Relaxed crystal structures

NbIr8 (I4/mmm), relaxed in r2SCAN:
{"group": "I4/mmm", "cell": {"a": 8.215, "c": 3.872}, "sites": [["Nb", "2a", 0, 0, 0], ["Ir", "8h", 0.335, 0.335, 0], ["Ir", "8i", 0.3328, 0, 0]]}

NbIr5Sn2 (I4/mmm), relaxed in r2SCAN:
{"group": "I4/mmm", "cell": {"a": 3.913, "c": 19.223}, "sites": [["Nb", "2a", 0, 0, 0], ["Ir", "2b", 0, 0, 0.5], ["Ir", "8g", 0, 0.5, 0.0973], ["Sn", "4e", 0, 0, 0.3024]]}

NbIr5Sn2 (Cmmm), no spin, relaxed in r2SCAN:
{"group": "Cmmm", "cell": {"a": 3.939, "b": 19.694, "c": 3.897}, "sites": [["Nb", "2a", 0, 0, 0], ["Ir", "2c", 0.5, 0, 0.5], ["Ir", "4i", 0, 0.4036, 0], ["Ir", "4j", 0, 0.0938, 0.5], ["Sn", "4j", 0, 0.3089, 0.5]]}

NbIr3Au2 (P-3m1), relaxed in r2SCAN:
{"group": "P-3m1", "cell": {"a": 5.586, "c": 13.947}, "sites": [["Nb", "2d", "1/3", "2/3", 0.0873], ["Ir", "6i", 0.8342, 0.1658, 0.0802], ["Nb", "2c", 0, 0, 0.2339], ["Ir", "6i", 0.4995, 0.5005, 0.2369], ["Au", "2d", "2/3", "1/3", 0.4132], ["Au", "6i", 0.1664, 0.8336, 0.4085]]}

NbIr3PdAl (C2/m), relaxed in r2SCAN:
{"group": "C2/m", "cell": {"a": 9.484, "b": 5.565, "c": 13.392, "beta": 86.49}, "sites": [["Nb", "4i", 0.3268, 0, 0.0901], ["Ir", "4i", 0.8261, 0, 0.0835], ["Ir", "8j", 0.5771, 0.2499, 0.0841], ["Nb", "4i", -0.0243, 0, 0.2435], ["Ir", "4i", 0.4772, 0, 0.2505], ["Ir", "8j", 0.2286, 0.25, 0.2544], ["Al", "4i", 0.6365, 0, 0.4057], ["Al", "4i", 0.1567, 0, 0.4115], ["Pd", "8j", 0.3896, 0.2505, 0.43]]}

Ir2NbGa (P4/nmm), relaxed in r2SCAN:
{"group": "P4/nmm", "origin": 2, "cell": {"a": 2.866, "c": 14.906}, "sites": [["Ir", "2c", 0.25, 0.25, 0.065], ["Nb", "2c", 0.25, 0.25, 0.8085], ["Ir", "2c", 0.25, 0.25, 0.3227], ["Ga", "2c", 0.25, 0.25, 0.5707]]}

NbIr2 (I4/mmm), no spin, relaxed in r2SCAN:
{"group": "I4/mmm", "cell": {"a": 2.793, "c": 11.764}, "sites": [["Nb", "2a", 0, 0, 0], ["Ir", "4e", 0, 0, 0.3324]]}

NbIr3Zn2 (P-3m1), relaxed in r2SCAN:
{"group": "P-3m1", "cell": {"a": 5.52, "c": 13.341}, "sites": [["Nb", "2d", "1/3", "2/3", 0.0942], ["Ir", "6i", 0.8328, 0.1672, 0.0832], ["Nb", "2c", 0, 0, 0.2435], ["Ir", "6i", 0.5011, 0.4989, 0.2528], ["Zn", "2d", "2/3", "1/3", 0.4159], ["Zn", "6i", 0.1699, 0.8301, 0.4158]]}

NbIr3Zn2 (R-3m), no spin, relaxed in r2SCAN:
{"group": "R-3m", "cell": {"a": 5.535, "c": 39.574}, "sites": [["Nb", "6c", 0, 0, 0.3652], ["Ir", "18h", 0.8327, 0.1673, 0.028], ["Nb", "6c", 0, 0, 0.0814], ["Ir", "18h", 0.501, 0.499, 0.0853], ["Zn", "6c", 0, 0, 0.1934], ["Zn", "18h", 0.1694, 0.8306, 0.1393]]}

Nb9Ir26Zn9 (C2/m), relaxed in r2SCAN:
{"group": "C2/m", "cell": {"a": 9.545, "b": 5.54, "c": 24.443, "beta": 89.54}, "sites": [["Nb", "2a", 0, 0, 0], ["Zn", "2b", 0, 0.5, 0], ["Ir", "4e", 0.25, 0.25, 0], ["Nb", "4i", 0.6745, 0, 0.094], ["Ir", "4i", 0.1715, 0, 0.0912], ["Ir", "8j", 0.9208, 0.2482, 0.092], ["Nb", "4i", 0.337, 0, 0.1819], ["Ir", "4i", 0.8377, 0, 0.1839], ["Ir", "8j", 0.5869, 0.2498, 0.1844], ["Nb", "4i", 0.0039, 0, 0.2807], ["Ir", "4i", 0.5029, 0, 0.2755], ["Ir", "8j", 0.254, 0.249, 0.2754], ["Nb", "4i", 0.6685, 0, 0.3623], ["Ir", "4i", 0.1692, 0, 0.3681], ["Ir", "8j", 0.9182, 0.251, 0.3682], ["Zn", "4i", 0.3343, 0, 0.4565], ["Zn", "4i", 0.8365, 0, 0.4558], ["Zn", "8j", 0.5828, 0.2544, 0.4558]]}

NbIr3Ga2 (C2/m), relaxed in PBEsol:
{"group": "C2/m", "cell": {"a": 9.678, "b": 5.59, "c": 13.994, "beta": 110.26}, "sites": [["Nb", "4i", 0.3796, 0, 0.0923], ["Ir", "4i", 0.8752, 0, 0.0846], ["Ir", "8j", 0.6258, 0.2487, 0.0843], ["Nb", "4i", 0.1216, 0, 0.2414], ["Ir", "4i", 0.6296, 0, 0.2559], ["Ir", "8j", 0.3777, 0.2522, 0.2561], ["Ga", "4i", 0.8744, 0, 0.4145], ["Ga", "4i", 0.3735, 0, 0.4149], ["Ga", "8j", 0.6235, 0.252, 0.4129]]}

NbIr4Zn3 (C2/m), relaxed in PBEsol:
{"group": "C2/m", "cell": {"a": 9.38, "b": 5.526, "c": 17.614, "beta": 88.7}, "sites": [["Nb", "4i", 0.3328, 0, 0.0665], ["Ir", "4i", 0.8321, 0, 0.0639], ["Ir", "8j", 0.5821, 0.2506, 0.0629], ["Nb", "4i", -0.0101, 0, 0.1917], ["Ir", "4i", 0.4926, 0, 0.1907], ["Ir", "8j", 0.2451, 0.2495, 0.1884], ["Zn", "4i", 0.6728, 0, 0.3121], ["Zn", "4i", 0.1753, 0, 0.314], ["Ir", "8j", 0.4222, 0.2473, 0.3184], ["Zn", "4i", 0.3335, 0, 0.4405], ["Zn", "4i", 0.8365, 0, 0.4376], ["Zn", "8j", 0.5837, 0.2493, 0.4366]]}

Nb7Ir22Zn7 (C2/m), relaxed in r2SCAN:
{"group": "C2/m", "cell": {"a": 9.479, "b": 5.546, "c": 40.253, "beta": 93.42}, "sites": [["Nb", "4i", 0.3425, 0, 0.0286], ["Ir", "4i", 0.8413, 0, 0.0281], ["Ir", "8j", 0.5918, 0.2503, 0.0278], ["Nb", "4i", 0.0205, 0, 0.0834], ["Ir", "4i", 0.5234, 0, 0.0845], ["Ir", "8j", 0.2744, 0.2515, 0.0839], ["Nb", "4i", 0.7116, 0, 0.1403], ["Zn", "4i", 0.2123, 0, 0.14], ["Ir", "8j", 0.9619, 0.2495, 0.14], ["Nb", "4i", 0.4021, 0, 0.1973], ["Ir", "4i", 0.8993, 0, 0.1956], ["Ir", "8j", 0.6485, 0.2485, 0.196], ["Nb", "4i", 0.0802, 0, 0.2522], ["Ir", "4i", 0.5814, 0, 0.2518], ["Ir", "8j", 0.331, 0.2488, 0.2522], ["Nb", "4i", 0.766, 0, 0.31], ["Ir", "4i", 0.2643, 0, 0.3079], ["Ir", "8j", 0.0146, 0.2498, 0.3077], ["Nb", "4i", 0.4409, 0, 0.3651], ["Ir", "4i", 0.9442, 0, 0.3639], ["Ir", "8j", 0.6965, 0.2492, 0.363], ["Zn", "4i", 0.1455, 0, 0.4173], ["Zn", "4i", 0.649, 0, 0.4183], ["Ir", "8j", 0.3959, 0.2533, 0.4203], ["Zn", "4i", 0.8244, 0, 0.474], ["Zn", "4i", 0.3277, 0, 0.4724], ["Zn", "8j", 0.0738, 0.2491, 0.4721]]}

TaNbIr5Zn2 (C2/m), relaxed in r2SCAN:
{"group": "C2/m", "cell": {"a": 9.523, "b": 5.542, "c": 40.437, "beta": 94.42}, "sites": [["Ta", "4i", 0.3446, 0, 0.0284], ["Ir", "4i", 0.8432, 0, 0.028], ["Ir", "8j", 0.5938, 0.2504, 0.0277], ["Nb", "4i", 0.0258, 0, 0.083], ["Ir", "4i", 0.5293, 0, 0.0841], ["Ir", "8j", 0.28, 0.2514, 0.0836], ["Nb", "4i", 0.7216, 0, 0.1395], ["Zn", "4i", 0.2209, 0, 0.1393], ["Ir", "8j", 0.971, 0.2503, 0.1395], ["Ta", "4i", 0.415, 0, 0.1958], ["Ir", "4i", 0.9133, 0, 0.1949], ["Ir", "8j", 0.6626, 0.2495, 0.1951], ["Ta", "4i", 0.1004, 0, 0.2511], ["Ir", "4i", 0.6006, 0, 0.2506], ["Ir", "8j", 0.3498, 0.2492, 0.2512], ["Nb", "4i", 0.7773, 0, 0.3066], ["Ir", "4i", 0.2848, 0, 0.3076], ["Ir", "8j", 0.0326, 0.2509, 0.307], ["Ta", "4i", 0.4754, 0, 0.3619], ["Nb", "4i", 0.983, 0, 0.3637], ["Ir", "8j", 0.7308, 0.2466, 0.3633], ["Zn", "4i", 0.1548, 0, 0.42], ["Ir", "4i", 0.6316, 0, 0.419], ["Zn", "8j", 0.3893, 0.2541, 0.4205], ["Zn", "4i", 0.8279, 0, 0.4741], ["Zn", "4i", 0.3237, 0, 0.474], ["Zn", "8j", 0.0768, 0.2559, 0.473]]}

Nb7Ir22Zn7 (Pmmm), relaxed in r2SCAN:
{"group": "Pmmm", "cell": {"a": 3.937, "b": 3.936, "c": 33.824}, "sites": [["Nb", "1a", 0, 0, 0], ["Ir", "1f", 0.5, 0.5, 0], ["Ir", "2r", 0, 0.5, 0.0572], ["Ir", "2s", 0.5, 0, 0.0572], ["Nb", "2q", 0, 0, 0.1143], ["Ir", "2t", 0.5, 0.5, 0.1144], ["Ir", "2r", 0, 0.5, 0.1715], ["Ir", "2s", 0.5, 0, 0.1716], ["Nb", "2q", 0, 0, 0.2286], ["Ir", "2t", 0.5, 0.5, 0.2294], ["Ir", "2r", 0, 0.5, 0.2851], ["Ir", "2s", 0.5, 0, 0.2849], ["Nb", "2q", 0, 0, 0.3428], ["Zn", "2t", 0.5, 0.5, 0.3398], ["Ir", "2r", 0, 0.5, 0.3938], ["Ir", "2s", 0.5, 0, 0.3946], ["Zn", "2q", 0, 0, 0.4477], ["Zn", "2t", 0.5, 0.5, 0.4461], ["Ir", "1d", 0.5, 0, 0.5], ["Zn", "1g", 0, 0.5, 0.5]]}
